Relaxed structures from a DFT study of Hf vacancy in Hf2Si (I4/mcm)

They can include metastable forms and reference structures, such as a clean host or a free molecule. Learned potentials proposed many of the starting structures, and made any amorphous part.

A periodic cell (Hf63Si32), relaxed in r2SCAN:
95
Lattice="0 13.1143 0 -13.1143 0 0 -6.5571 6.5571 10.3427" pbc="T T T"
Hf -8.816 1.018 -0.001
Hf -2.228 1.03 -0.001
Hf -12.081 2.255 -0.001
Hf -7.493 4.214 -0.001
Hf -1.045 4.303 -0.001
Hf -10.852 5.519 -0.001
Hf -4.297 5.537 -0.001
Hf -8.797 7.573 -0.001
Hf -2.244 7.584 -0.001
Hf -12.086 8.807 -0.001
Hf -5.533 8.803 -0.001
Hf -7.581 10.881 -0.001
Hf -1.029 10.864 -0.001
Hf -10.862 12.08 -0.001
Hf -4.309 12.064 -0.001
Si -9.812 3.276 1.281
Si -3.316 3.278 1.279
Si -6.554 6.533 1.281
Si -13.109 6.553 1.292
Si -9.832 9.831 1.292
Si -3.279 9.833 1.294
Si -13.111 13.115 1.294
Si -6.557 13.151 1.279
Hf -7.601 2.248 2.641
Hf -14.146 2.259 2.579
Hf -12.08 4.306 2.583
Hf -5.527 4.323 2.641
Hf -8.79 5.512 2.578
Hf -2.251 5.53 2.583
Hf -10.854 7.576 2.583
Hf -4.311 7.588 2.585
Hf -14.14 8.807 2.579
Hf -7.585 8.801 2.583
Hf -12.086 10.861 2.579
Hf -5.538 10.868 2.579
Hf -8.809 12.086 2.583
Hf -2.269 12.105 2.574
Hf -10.867 14.146 2.585
Hf -4.335 14.171 2.562
Si -9.838 3.282 3.885
Si -3.271 3.282 3.879
Si -13.114 6.555 3.877
Si -6.56 6.559 3.885
Si -9.834 9.835 3.877
Si -3.281 9.839 3.871
Si -13.118 13.116 3.871
Si -6.56 13.106 3.879
Hf -5.529 15.364 5.149
Hf -14.142 4.306 5.171
Hf -7.589 4.31 5.178
Hf -10.867 5.535 5.182
Hf -4.307 5.527 5.168
Hf -15.363 7.585 5.173
Hf -8.814 7.589 5.182
Hf -12.086 8.807 5.192
Hf -5.531 8.81 5.171
Hf -14.146 10.867 5.164
Hf -7.585 10.863 5.171
Hf -10.864 12.084 5.173
Hf -4.31 12.092 5.159
Hf -15.371 14.146 5.16
Hf -8.806 14.142 5.168
Hf -12.088 15.367 5.171
Si -13.118 6.549 6.463
Si -6.561 6.559 6.47
Si -16.395 9.839 6.457
Si -9.828 9.839 6.463
Si -13.117 13.116 6.457
Si -6.556 13.112 6.465
Si -16.391 16.392 6.465
Si -9.838 16.396 6.47
Hf -14.159 8.806 7.7
Hf -12.084 10.88 7.701
Hf -15.366 5.529 7.758
Hf -8.826 5.548 7.767
Hf -17.424 7.589 7.756
Hf -10.892 7.614 7.78
Hf -7.589 8.816 7.763
Hf -5.523 10.863 7.758
Hf -15.348 12.069 7.763
Hf -8.808 12.087 7.758
Hf -17.412 14.133 7.758
Hf -10.868 14.145 7.756
Hf -14.142 15.359 7.759
Hf -7.583 15.364 7.762
Hf -12.095 17.425 7.763
Hf -5.529 17.418 7.762
Si -6.554 6.558 9.047
Si -6.552 13.11 9.05
Si -16.389 16.388 9.05
Si -9.837 16.39 9.047
Si -13.114 6.594 9.062
Si -16.369 9.833 9.06
Si -9.873 9.835 9.062
Si -13.112 13.09 9.06
